Relaxed crystal structures

HfNiSb (Pnma), relaxed in r2SCAN:
{"group": "Pnma", "cell": {"a": 6.667, "b": 4.091, "c": 7.649}, "sites": [["Hf", "4c", 0.0003, 0.25, 0.1881], ["Ni", "4c", 0.1876, 0.25, 0.5921], ["Sb", "4c", 0.2977, 0.25, 0.9071]]}

ErNiGe (Pnma), relaxed in r2SCAN:
{"group": "Pnma", "cell": {"a": 6.816, "b": 4.177, "c": 7.192}, "sites": [["Er", "4c", 0.0079, 0.25, 0.2076], ["Ni", "4c", 0.3086, 0.25, 0.9188], ["Ge", "4c", 0.1985, 0.25, 0.5892]]}
